Relaxed structures from a DFT study of the reaction H2(g) + CH3* → H* + CH4(g) (exchange with a surface group; the molecule's H atom bonds to the surface group's C atom, and the rest of the molecule stays on the surface) at a surface Ga atom on otherwise clean GaP(001)-2×4 with mixed dimers

They can include metastable forms and reference structures, such as a clean host or a free molecule. Learned potentials proposed many of the starting structures, and made any amorphous part.

A slab (CGa50H30P50), relaxed in r2SCAN+rVV10 with the first 56 atoms held:
131
Lattice="15.3776 0 0 0 15.3776 0 0 0 25" pbc="T T F"
H 0.835 0 6
H 3.01 0 6
H 6.854 0 6
H 8.524 0 6
H 10.698 0 6
H 14.543 0 6
H 3.01 3.844 6
H 4.679 3.844 6
H 6.854 3.844 6
H 10.698 3.844 6
H 12.368 3.844 6
H 14.543 3.844 6
H 0.835 7.689 6
H 3.01 7.689 6
H 6.854 7.689 6
H 8.524 7.689 6
H 10.698 7.689 6
H 14.543 7.689 6
H 3.01 11.533 6
H 4.679 11.533 6
H 6.854 11.533 6
H 10.698 11.533 6
H 12.368 11.533 6
H 14.543 11.533 6
P 1.922 0 6.929
P 5.767 0 6.929
P 9.611 0 6.929
P 13.455 0 6.929
P 1.922 3.844 6.929
P 5.767 3.844 6.929
P 9.611 3.844 6.929
P 13.455 3.844 6.929
P 1.922 7.689 6.929
P 5.767 7.689 6.929
P 9.611 7.689 6.929
P 13.455 7.689 6.929
P 1.922 11.533 6.929
P 5.767 11.533 6.929
P 9.611 11.533 6.929
P 13.455 11.533 6.929
Ga 1.922 1.922 8.288
Ga 5.767 1.922 8.288
Ga 9.611 1.922 8.288
Ga 13.455 1.922 8.288
Ga 1.922 5.767 8.288
Ga 5.767 5.767 8.288
Ga 9.611 5.767 8.288
Ga 13.455 5.767 8.288
Ga 1.922 9.611 8.288
Ga 5.767 9.611 8.288
Ga 9.611 9.611 8.288
Ga 13.455 9.611 8.288
Ga 1.922 13.455 8.288
Ga 5.767 13.455 8.288
Ga 9.611 13.455 8.288
Ga 13.455 13.455 8.288
P 3.849 1.915 9.618
P 11.561 1.913 9.618
P 7.705 1.975 9.622
P 7.705 5.722 9.599
P 3.85 5.772 9.625
P 11.561 5.774 9.625
P 3.85 9.594 9.621
P 11.561 9.592 9.622
P 7.705 9.662 9.625
P 7.705 13.411 9.6
P 3.849 13.466 9.624
P 11.562 13.47 9.624
P 0.021 1.959 9.731
P 0.021 5.734 9.743
P 0.02 9.64 9.73
P 0.021 13.426 9.739
Ga 3.903 0.008 10.948
Ga 7.735 7.679 10.887
Ga 7.735 15.37 10.881
Ga 11.657 0.01 10.955
Ga 3.91 3.837 10.996
Ga 11.532 3.837 10.99
Ga 7.765 3.865 11.024
Ga 3.914 7.684 10.957
Ga 11.645 7.684 10.963
Ga 3.913 11.526 10.979
Ga 11.526 11.527 10.973
Ga 7.765 11.553 11.019
Ga 0.042 0.01 11.119
Ga 0.042 7.694 11.126
Ga 0.082 3.84 11.208
Ga 0.081 11.526 11.183
P 5.844 7.628 12.23
P 9.668 7.627 12.193
P 5.836 15.339 12.221
P 9.677 15.343 12.182
P 5.857 3.886 12.366
P 9.63 3.889 12.4
P 5.854 11.578 12.357
P 9.631 11.58 12.393
P 2.057 0.038 12.506
P 13.391 3.829 12.53
P 2.062 7.681 12.512
P 13.401 11.515 12.517
P 13.457 0.039 12.553
P 2.094 3.832 12.582
P 13.452 7.68 12.557
P 2.082 11.516 12.569
Ga 3.117 13.498 13.403
Ga 12.383 13.487 13.401
Ga 3.249 1.908 13.527
Ga 12.248 1.92 13.53
Ga 3.203 5.779 13.472
Ga 12.298 5.766 13.467
Ga 3.18 9.566 13.472
Ga 12.318 9.576 13.472
Ga 9.565 1.849 13.601
Ga 5.924 1.863 13.606
Ga 5.785 9.548 13.564
Ga 9.711 9.531 13.559
Ga 5.78 5.827 13.832
Ga 9.726 5.846 13.832
Ga 5.624 13.514 13.795
Ga 9.876 13.537 13.788
Ga 7.747 14.492 14.714
P 7.748 8.959 14.866
P 7.747 1.45 15.1
Ga 7.75 6.462 15.28
H 7.762 9.691 16.08
H 5.515 3.401 16.711
H 5.012 3.948 16.659
C 7.756 6.214 17.238
H 7.812 5.147 17.46
H 6.844 6.614 17.683
H 8.617 6.71 17.688

A slab (Ga50H26P50), relaxed in r2SCAN+rVV10 with the first 56 atoms held:
126
Lattice="15.3776 0 0 0 15.3776 0 0 0 25" pbc="T T F"
H 0.835 0 6
H 3.01 0 6
H 6.854 0 6
H 8.524 0 6
H 10.698 0 6
H 14.543 0 6
H 3.01 3.844 6
H 4.679 3.844 6
H 6.854 3.844 6
H 10.698 3.844 6
H 12.368 3.844 6
H 14.543 3.844 6
H 0.835 7.689 6
H 3.01 7.689 6
H 6.854 7.689 6
H 8.524 7.689 6
H 10.698 7.689 6
H 14.543 7.689 6
H 3.01 11.533 6
H 4.679 11.533 6
H 6.854 11.533 6
H 10.698 11.533 6
H 12.368 11.533 6
H 14.543 11.533 6
P 1.922 0 6.929
P 5.767 0 6.929
P 9.611 0 6.929
P 13.455 0 6.929
P 1.922 3.844 6.929
P 5.767 3.844 6.929
P 9.611 3.844 6.929
P 13.455 3.844 6.929
P 1.922 7.689 6.929
P 5.767 7.689 6.929
P 9.611 7.689 6.929
P 13.455 7.689 6.929
P 1.922 11.533 6.929
P 5.767 11.533 6.929
P 9.611 11.533 6.929
P 13.455 11.533 6.929
Ga 1.922 1.922 8.288
Ga 5.767 1.922 8.288
Ga 9.611 1.922 8.288
Ga 13.455 1.922 8.288
Ga 1.922 5.767 8.288
Ga 5.767 5.767 8.288
Ga 9.611 5.767 8.288
Ga 13.455 5.767 8.288
Ga 1.922 9.611 8.288
Ga 5.767 9.611 8.288
Ga 9.611 9.611 8.288
Ga 13.455 9.611 8.288
Ga 1.922 13.455 8.288
Ga 5.767 13.455 8.288
Ga 9.611 13.455 8.288
Ga 13.455 13.455 8.288
P 3.85 1.916 9.618
P 11.561 1.913 9.618
P 7.705 1.973 9.623
P 7.705 5.721 9.599
P 3.85 5.772 9.625
P 11.561 5.773 9.625
P 3.85 9.594 9.621
P 11.561 9.592 9.621
P 7.705 9.662 9.625
P 7.704 13.411 9.6
P 3.849 13.466 9.624
P 11.562 13.47 9.624
P 0.021 1.959 9.732
P 0.021 5.734 9.743
P 0.021 9.64 9.731
P 0.021 13.426 9.739
Ga 3.904 0.008 10.948
Ga 7.734 7.678 10.887
Ga 7.735 15.37 10.884
Ga 11.658 0.011 10.954
Ga 3.91 3.838 10.996
Ga 11.532 3.837 10.991
Ga 7.765 3.865 11.023
Ga 3.913 7.684 10.956
Ga 11.647 7.683 10.962
Ga 3.913 11.526 10.979
Ga 11.526 11.528 10.973
Ga 7.764 11.553 11.02
Ga 0.041 0.01 11.121
Ga 0.042 7.694 11.127
Ga 0.081 3.84 11.209
Ga 0.082 11.526 11.184
P 5.843 7.625 12.229
P 9.669 7.628 12.189
P 5.834 15.338 12.223
P 9.679 15.342 12.183
P 5.857 3.884 12.366
P 9.629 3.886 12.401
P 5.853 11.578 12.358
P 9.631 11.579 12.393
P 2.058 0.04 12.506
P 13.39 3.83 12.532
P 2.062 7.681 12.512
P 13.4 11.515 12.518
P 13.456 0.038 12.554
P 2.094 3.832 12.583
P 13.452 7.68 12.558
P 2.082 11.517 12.569
Ga 3.118 13.5 13.403
Ga 12.381 13.486 13.403
Ga 3.25 1.909 13.528
Ga 12.247 1.919 13.531
Ga 3.202 5.779 13.47
Ga 12.299 5.767 13.469
Ga 3.18 9.567 13.472
Ga 12.319 9.577 13.472
Ga 9.563 1.847 13.603
Ga 5.929 1.862 13.608
Ga 5.784 9.546 13.563
Ga 9.715 9.531 13.558
Ga 5.774 5.824 13.831
Ga 9.726 5.846 13.825
Ga 5.623 13.513 13.798
Ga 9.873 13.536 13.79
Ga 7.745 14.491 14.716
P 7.75 8.955 14.861
P 7.748 1.448 15.103
Ga 7.751 6.475 15.248
H 7.762 9.672 16.082
H 7.753 6.326 16.796
